Relaxed point defects in Ba3PtO4 (Cmm2)

Each is one defect in a periodic cell, named by the atoms that it adds and removes. Nearby atoms may have rearranged, and its site needn't be the most stable one. Unless it was free, the lattice is the bulk crystal's, which may come from another functional.

O in place of one Pt atom (Ba48O65Pt15, charge -3, atomic moments summing to 0.8 μB), loosely relaxed in r2SCAN:
128
Lattice="7.9798 0 7.9131 -7.9798 0 7.9131 3.9899 -19.0035 3.9565" pbc="T T T"
Ba 2.006 -6.813 1.994
O 2.01 -4.318 1.997
O -0.001 -2.174 2.287
O 3.937 -12.132 3.924
O -0.013 -6.801 3.98
O 3.985 -6.754 3.954
Ba 4.109 -15.004 4.104
Ba 0.013 -3.985 4.092
O -3.982 -1.882 5.534
O 3.982 -1.838 5.481
O -1.812 -0.015 5.637
O 3.917 -16.901 5.842
Pt 1.957 -16.926 5.867
O 1.962 -14.876 5.902
Ba 2.03 -12.273 5.935
O -1.994 -9.51 5.938
O 1.998 -9.497 5.935
Ba -1.994 -6.775 5.945
Ba 2.002 -6.765 5.936
Ba 5.967 -6.722 5.934
O 2.062 -4.134 5.926
O 5.903 -4.097 5.916
Pt -1.993 -2.058 5.919
Pt 2.014 -2.068 5.937
O 1.805 -0.017 5.864
Ba 5.994 -12.072 5.963
O -2.052 -4.13 5.951
O 0.007 -2.252 6.277
Ba 4.113 -18.852 7.679
Ba 4.002 -0.004 7.687
Ba 0.032 -15.081 7.817
Ba 4.112 -15.142 7.795
Ba -4.001 -3.985 7.834
Ba 3.989 -3.95 7.825
O 5.935 -16.959 7.853
O -0.002 -12.239 7.906
O 3.989 -12.141 7.927
O 7.978 -12.133 7.918
Ba 0.015 -9.534 7.924
Ba 3.976 -9.473 7.936
Ba 7.991 -9.475 7.925
O -3.968 -6.798 7.906
O 0.004 -6.794 7.916
O 3.985 -6.727 7.929
Ba 7.992 -4.016 8.049
Ba 0.003 -4.027 8.059
O 0.01 -17.15 9.483
O -3.985 -1.981 9.51
O 3.986 -1.944 9.514
O 7.993 -17.121 9.615
O -6.016 -0.269 9.626
O -1.984 -0.037 9.655
O 1.855 -0.025 9.683
O 6.021 -0.028 9.659
Pt -1.969 -16.94 9.823
O -1.916 -14.893 9.831
Pt -5.989 -2.223 9.788
Pt -1.996 -2.112 9.838
Pt 5.986 -2.103 9.847
Pt 1.98 -16.954 9.881
Pt 9.971 -16.918 9.889
O 1.922 -14.909 9.901
O 9.914 -14.881 9.88
Ba -1.979 -12.275 9.942
Ba 2.004 -12.319 9.872
Ba 5.996 -12.294 9.858
Ba 9.951 -12.289 9.878
O -1.985 -9.507 9.883
O 2.008 -9.48 9.883
O 5.986 -9.497 9.891
O 9.958 -9.535 9.883
Ba -2.013 -6.773 9.909
Ba 2.015 -6.76 9.909
Ba 5.981 -6.762 9.918
O -2.022 -4.161 9.892
O 5.951 -4.153 9.9
O 2.043 -4.142 9.899
Pt 1.995 -2.09 9.862
Pt 6.003 -16.933 9.983
O 6.036 -14.885 9.976
O 3.984 -16.698 10.083
O 0 -2.199 10.209
Ba -0.045 -18.955 11.738
Ba 3.953 -18.981 11.774
Ba 8.012 -15.054 11.787
O 0.071 -12.127 11.823
Ba -4.009 -3.924 11.759
Ba 3.998 -3.941 11.79
Ba -0.056 -0.002 11.797
Ba -3.939 -18.937 11.852
Ba -0.088 -15.048 11.876
O 3.992 -12.22 11.866
O 7.976 -12.222 11.882
Ba -3.993 -9.493 11.862
Ba 0.015 -9.479 11.868
Ba 3.992 -9.547 11.874
Ba 7.973 -9.545 11.881
O 3.995 -6.768 11.882
O 0.028 -6.747 11.862
Ba 3.99 -15.004 11.969
Ba -0.007 -4 12.011
O 7.924 -17.089 13.438
O 0.073 -16.983 13.517
O 1.855 -0.006 13.608
Pt 2.032 -16.933 13.725
O -1.942 -14.445 13.696
Pt 5.969 -16.935 13.81
O 1.991 -14.886 13.802
O 2.004 -9.494 13.846
O -1.999 -9.316 13.814
O 2.058 -4.126 13.844
Pt 2.009 -2.063 13.826
Pt -2.023 -2.046 13.813
O 6.018 -14.886 13.86
Ba 1.933 -12.285 13.862
Ba 5.996 -12.282 13.858
Ba 2.014 -6.767 13.868
O -0.004 -2.258 14.118
O 4.014 -16.861 14.228
Ba -0.169 -18.864 15.471
Ba 7.996 -19 15.555
Ba -0.161 -15.185 15.566
O 4.005 -12.213 15.813
Ba 3.989 -9.548 15.836
O -0.004 -6.762 15.82
Ba 3.954 -14.996 15.948
O 2.179 -18.994 17.72
O 4.013 -16.778 18.043

Ba in place of one O atom (Ba49O63Pt16, charge +2), loosely relaxed in r2SCAN:
128
Lattice="7.9798 0 7.9131 -7.9798 0 7.9131 3.9899 -19.0035 3.9565" pbc="T T T"
O 0.008 -2.128 1.797
O 2.016 -9.566 2.019
O 2.041 -4.252 2.04
Pt 2.01 -2.167 2.042
O -0.026 -6.814 3.948
Ba 0.017 -4.009 3.9
Ba 0.067 -0.025 3.855
Ba -0.027 -9.466 4.001
Ba 3.982 -9.544 3.984
O 4.003 -6.81 3.976
O 0.004 -2.103 5.668
O -3.976 -1.992 5.708
O 3.979 -1.952 5.702
O -1.933 -0.052 5.722
O 2.173 -18.91 5.81
O 1.963 -0.048 5.763
Ba 1.727 -12.171 5.935
O 1.927 -9.511 5.945
Ba 2.027 -6.76 5.924
Ba 5.985 -6.754 5.939
Ba -2.003 -6.745 5.928
Pt 2.063 -16.795 6.001
Pt 6.023 -16.613 6.009
O 4.043 -16.244 5.96
O 1.958 -14.752 5.979
Ba 4.796 -13.519 5.98
O 5.773 -9.348 5.951
O 2.012 -4.153 5.986
O 5.972 -4.153 5.964
O -1.999 -4.149 5.988
Pt -1.986 -2.107 6.009
Pt 1.992 -2.11 6.009
Pt 5.967 -2.124 5.966
Ba 4.035 -0.017 7.795
Ba -0.008 -15.041 7.87
O -0.009 -12.236 7.939
Ba -0.016 -9.451 7.884
Ba 3.979 -9.52 7.914
O -4.013 -6.834 7.887
O -0.004 -6.785 7.95
O 3.992 -6.772 7.928
Ba -4.007 -3.999 7.866
Ba 0.003 -4 7.88
Ba 4.007 -3.942 7.867
Ba 0.003 -0.114 7.906
Ba -7.915 -0.045 7.893
Ba -4.048 -0.044 7.861
O 3.978 -12.369 7.982
Ba -3.927 -9.507 7.986
O 7.994 -6.764 7.963
O 7.95 -12.345 8.068
Ba 8.066 -9.28 8.224
Ba 3.841 -15.256 8.39
O 7.948 -17.028 9.61
O -3.981 -2.063 9.623
O 4.016 -1.955 9.625
O -0.024 -16.933 9.652
O -2.019 -0.014 9.728
O 2.032 -0.004 9.709
O 9.884 -14.961 9.805
Ba 2.055 -6.671 9.825
O 0.022 -2.19 9.773
O -6.014 -0.169 9.824
Pt -2.016 -17.034 9.904
Pt 9.936 -17.036 9.864
O -2.025 -14.967 9.894
Ba -2.001 -12.292 9.895
Ba 1.974 -12.255 9.921
Ba 5.969 -12.277 9.918
Ba 9.957 -12.27 9.887
O -2.047 -9.532 9.878
O 2.009 -9.501 9.874
O 5.918 -9.498 9.933
Ba -2.028 -6.702 9.876
Ba 5.947 -6.695 9.899
O -2.003 -4.132 9.947
O 2.048 -4.104 9.947
O 5.941 -4.069 9.948
Pt 1.948 -17.046 10.029
Pt 5.975 -17.017 9.994
O 5.974 -14.948 9.991
Ba -5.911 -6.755 9.963
Pt -2 -2.095 9.968
Pt 2.039 -2.066 9.975
Pt 5.995 -2.03 9.974
O 1.932 -14.959 10.071
O 3.964 -16.971 10.324
Ba -4.147 -15.261 11.471
Ba 0.093 -9.23 11.571
O -0.01 -12.371 11.731
Ba -4.036 -0.016 11.699
Ba -0.005 -15.095 11.787
Ba 7.965 -15.077 11.826
Ba 4.031 -9.479 11.813
O 0.033 -6.696 11.829
Ba -3.987 -3.966 11.844
Ba 0.004 -0.102 11.781
O -3.993 -12.39 11.864
O 7.96 -12.264 11.881
O 4.003 -12.221 11.914
O 3.964 -6.799 11.902
Ba 0.007 -3.963 11.891
Ba 3.997 -3.957 11.853
Ba 4.008 -15.072 12.028
O 0 -17.042 13.627
O 8.046 -17.038 13.606
O 2.029 -0.073 13.609
O -1.899 -0.059 13.687
O 4.02 -17.133 13.806
Ba -0.824 -11.344 13.84
O 1.466 -9.736 13.843
Ba 1.98 -6.776 13.849
Pt 6.037 -16.953 13.924
Pt 1.984 -16.934 13.913
O 1.971 -14.885 13.897
O 6.034 -14.894 13.896
Ba 2.28 -12.305 13.854
Ba 6.014 -12.244 13.857
O 5.944 -9.532 13.857
O 2.006 -4.185 13.873
Pt 2.01 -2.136 13.872
O 0.002 -2.016 14.053
Ba 8.028 -18.999 15.705
Ba 4.013 -15.089 15.74
Ba 0.018 -15.055 15.821
O 4.004 -12.268 15.811
Ba 0.015 -4.018 15.837
O 3.964 -17.035 17.438

Ba in place of one O atom (Ba49O63Pt16, charge +4), loosely relaxed in r2SCAN:
128
Lattice="7.9798 0 7.9131 -7.9798 0 7.9131 3.9899 -19.0035 3.9565" pbc="T T T"
O -0.001 -2.05 1.734
O 1.996 -4.116 2.031
Ba 2.101 -6.66 2.099
Pt 1.993 -2.068 2.057
O 2.256 -9.518 2.301
O -0.006 -6.759 3.942
Ba -0.018 -3.939 3.908
Ba -0.009 -0.035 3.868
Ba 3.962 -9.5 4.001
O -3.989 -2.037 5.723
O -0.001 -2.044 5.726
O 3.989 -16.962 5.757
O 3.991 -2.067 5.766
O -2 -0.006 5.765
O 2.002 -0.001 5.764
Ba 1.972 -12.26 5.919
O -1.991 -9.508 5.943
O 1.831 -9.5 5.875
Ba -1.991 -6.702 5.856
Ba 1.942 -6.708 5.899
Pt 1.991 -16.951 6.04
O 5.984 -14.96 6.027
O 2.001 -14.891 6.002
O -1.996 -4.116 5.988
O 1.993 -4.11 5.996
O 5.992 -4.078 6.027
Pt -1.996 -2.067 6.036
Pt 1.99 -2.06 6.043
Pt 5.983 -16.995 6.057
Pt 5.987 -2.035 6.06
Ba 5.995 -9.707 7.551
O 7.738 -11.656 7.678
O 4.242 -11.646 7.674
O 7.807 -7.153 7.763
O 4.167 -7.144 7.761
Ba -3.984 -0.011 7.827
Ba -0.001 -0.002 7.825
Ba -0.005 -15.053 7.869
Ba 3.969 -15.1 7.883
O 0.073 -12.18 7.929
Ba -3.721 -9.502 7.903
Ba -0.254 -9.502 7.898
O -4.092 -6.844 7.943
O 0.1 -6.843 7.949
Ba -3.979 -3.956 7.87
Ba -0.01 -3.95 7.876
Ba 3.97 -3.94 7.882
Ba 2.999 -9.38 8.102
O 3.988 -16.991 9.639
O 7.975 -16.969 9.643
O 3.987 -2.045 9.643
O 0 -16.963 9.669
O -3.989 -2.061 9.674
O 0.001 -2.029 9.669
O -5.982 -0.023 9.7
O -2.006 -0.002 9.719
O 5.984 -0.004 9.72
O 2.006 -14.897 9.927
O 5.978 -14.888 9.9
O 9.96 -14.892 9.925
Ba -1.997 -12.302 9.862
Ba 5.979 -12.3 9.938
O 5.982 -9.526 9.894
Ba 5.986 -6.757 9.852
Ba -1.987 -6.72 9.895
O 1.993 -4.103 9.941
O 5.982 -4.125 9.894
Pt 5.981 -2.069 9.95
Pt 1.998 -16.953 9.966
Pt -1.995 -16.95 9.984
Pt 5.981 -16.945 9.954
Pt 9.967 -16.947 9.966
O -1.994 -14.897 9.964
Ba 1.897 -12.32 9.993
Ba 10.076 -12.319 9.991
O -1.991 -9.515 10.002
Ba 1.891 -6.651 10.011
O -1.99 -4.114 9.953
Pt -1.992 -2.062 9.984
Pt 1.996 -2.053 9.972
O 1.739 -9.516 10.218
Ba 7.973 -18.991 11.786
Ba -4.02 -15.122 11.813
Ba 0.026 -15.128 11.816
Ba 3.992 -15.081 11.835
Ba 7.972 -15.074 11.826
O -3.983 -12.258 11.841
O -0.01 -12.26 11.839
O 4 -12.257 11.838
O 7.969 -12.257 11.84
Ba -3.992 -3.898 11.831
Ba 0.008 -3.889 11.834
Ba 4.005 -3.926 11.818
Ba -3.987 -0.029 11.787
Ba 0.006 0.001 11.783
Ba 3.986 -0.006 11.783
Ba 0.028 -9.499 11.911
Ba 4.019 -9.494 11.877
Ba 7.954 -9.497 11.874
O -3.964 -6.765 11.863
O -0.023 -6.766 11.863
O 3.996 -6.752 11.855
O 3.988 -16.992 13.64
O 7.979 -16.96 13.641
Ba -1.995 -12.558 13.64
O 5.993 -19 13.676
O -0.002 -16.959 13.675
O 0.002 -2.034 13.672
O 1.997 -0.003 13.676
Ba 2.022 -12.262 13.829
Ba 5.979 -12.314 13.793
O 2.159 -9.498 13.786
Ba 2.047 -6.706 13.806
Ba -1.992 -6.524 13.762
Pt 5.983 -16.941 13.946
O 1.989 -14.892 13.916
O 5.981 -14.892 13.897
O 1.997 -4.11 13.91
Pt 1.998 -16.952 13.957
Pt 2.001 -2.059 13.954
Ba 0.016 -15.095 15.792
Ba 3.996 -15.052 15.785
O 3.918 -12.178 15.838
Ba 0.023 -3.943 15.798
Ba 0.997 -9.384 16.009
O 1.991 -18.999 17.621
O 3.987 -16.964 17.587
Ba 3.989 -19 19.695

Ba in place of one O atom (Ba49O63Pt16, charge -2), loosely relaxed in r2SCAN:
128
Lattice="7.9798 0 7.9131 -7.9798 0 7.9131 3.9899 -19.0035 3.9565" pbc="T T T"
O 2 -9.504 2.009
Ba 2.002 -6.736 2.006
O 0.003 -2.193 2.329
Ba 3.832 -9.504 3.84
O 3.94 -12.334 3.929
O 3.948 -6.647 3.935
Ba -0.003 -0.007 3.853
Ba -0.029 -9.496 4.014
O 0.007 -6.764 3.986
Ba 3.976 -15.01 4.078
Ba 0.008 -4.054 4.106
O -3.984 -1.933 5.498
O 3.991 -1.871 5.525
O -1.911 -0.015 5.662
Pt 1.986 -16.932 5.906
O 1.957 -14.887 5.95
Pt -2.001 -2.091 5.902
Pt 2.005 -2.07 5.907
Ba 5.983 -12.497 5.96
Ba 2.05 -12.195 5.965
O -1.995 -9.503 5.961
O 1.891 -9.502 5.963
Ba 5.984 -9.493 5.958
Ba -2.001 -6.783 5.963
Ba 2.071 -6.81 5.963
Ba 5.982 -6.506 5.967
O -2.039 -4.133 5.954
O 2.055 -4.117 5.952
O 5.931 -4.029 5.961
O 3.992 -16.826 6.236
O 0.003 -2.22 6.251
Ba -3.986 -0.02 7.628
Ba 0.002 -14.987 7.829
Ba -3.994 -4.016 7.829
Ba 0.001 -0.021 7.811
O 0.004 -12.248 7.937
Ba -3.957 -9.502 7.911
Ba -0.029 -9.495 7.912
O 0.007 -6.76 7.933
O -3.99 -6.749 7.934
Ba 3.974 -3.951 7.856
O 8.024 -12.352 7.996
O 3.938 -12.335 7.99
O 8.03 -6.667 7.988
O 3.945 -6.644 7.997
Ba 3.98 -15.015 8.068
Ba 3.829 -9.501 8.09
Ba 8.141 -9.494 8.092
Ba -0.002 -4.049 8.052
Ba 7.989 -3.99 8.068
O 0.007 -17.071 9.458
O 7.973 -17.12 9.497
O -3.992 -1.928 9.457
O 3.996 -1.879 9.5
O 5.879 -19 9.624
O -6.085 -0.034 9.584
O -1.898 -0.002 9.621
O 6.077 -0.003 9.611
Pt -1.978 -16.923 9.847
O -1.995 -9.501 9.814
Pt -2.007 -2.078 9.846
Pt 1.994 -16.941 9.862
Pt 5.987 -16.926 9.869
O -1.949 -14.88 9.902
O 1.959 -14.904 9.906
O 6.021 -14.882 9.915
O 9.926 -14.886 9.917
Ba 1.988 -12.273 9.922
Ba 9.968 -12.273 9.919
Ba 5.991 -12.193 9.857
O 1.995 -9.502 9.916
Ba 5.981 -6.814 9.858
Ba 2.006 -6.733 9.92
O -5.942 -4.122 9.912
O -2.04 -4.121 9.904
O 2.039 -4.095 9.908
O 5.944 -4.122 9.916
Pt -5.977 -2.084 9.862
Pt 2.009 -2.059 9.855
Pt 5.983 -2.078 9.869
Ba -1.985 -12.192 9.98
O 5.985 -9.505 10.025
Ba -2.004 -6.812 9.983
O 0.001 -2.174 10.174
O 3.989 -16.829 10.251
Ba 7.977 -18.985 11.612
Ba -3.987 0 11.596
Ba 0.167 -9.495 11.747
Ba 0.012 -15.05 11.771
Ba 7.975 -14.982 11.796
O 0.041 -12.35 11.844
O 0.05 -6.661 11.841
Ba -4.001 -3.952 11.777
Ba 3.993 -4.012 11.793
O 3.984 -12.237 11.897
O 7.979 -12.247 11.904
Ba 4.018 -9.5 11.926
O 3.993 -6.749 11.9
Ba 3.982 -14.954 12.019
Ba 0.012 -3.983 11.992
O 0.001 -17.135 13.419
O 7.978 -17.062 13.427
O 5.906 -18.986 13.57
Pt -1.984 -16.986 13.811
Pt 1.983 -16.932 13.812
Pt 5.992 -16.913 13.816
Pt 2.01 -2.072 13.81
Pt -2.002 -2.016 13.813
O -1.933 -14.973 13.871
O 1.934 -14.887 13.862
O 6.024 -14.87 13.868
Ba 1.919 -12.196 13.873
Ba 5.991 -12.224 13.878
O 2.095 -9.504 13.877
Ba 1.939 -6.811 13.875
O 2.031 -4.117 13.858
O 3.986 -16.789 14.167
O 0.004 -2.164 14.157
Ba 7.985 -18.997 15.558
Ba 4.006 -18.989 15.706
Ba 0.016 -15.043 15.771
O 3.985 -12.234 15.842
Ba 3.991 -14.947 15.964
O 2.098 -18.971 17.487
O 5.914 -19 17.524
Pt 1.979 -16.923 17.768
O 3.991 -16.807 18.074
Ba 3.986 -18.985 19.66
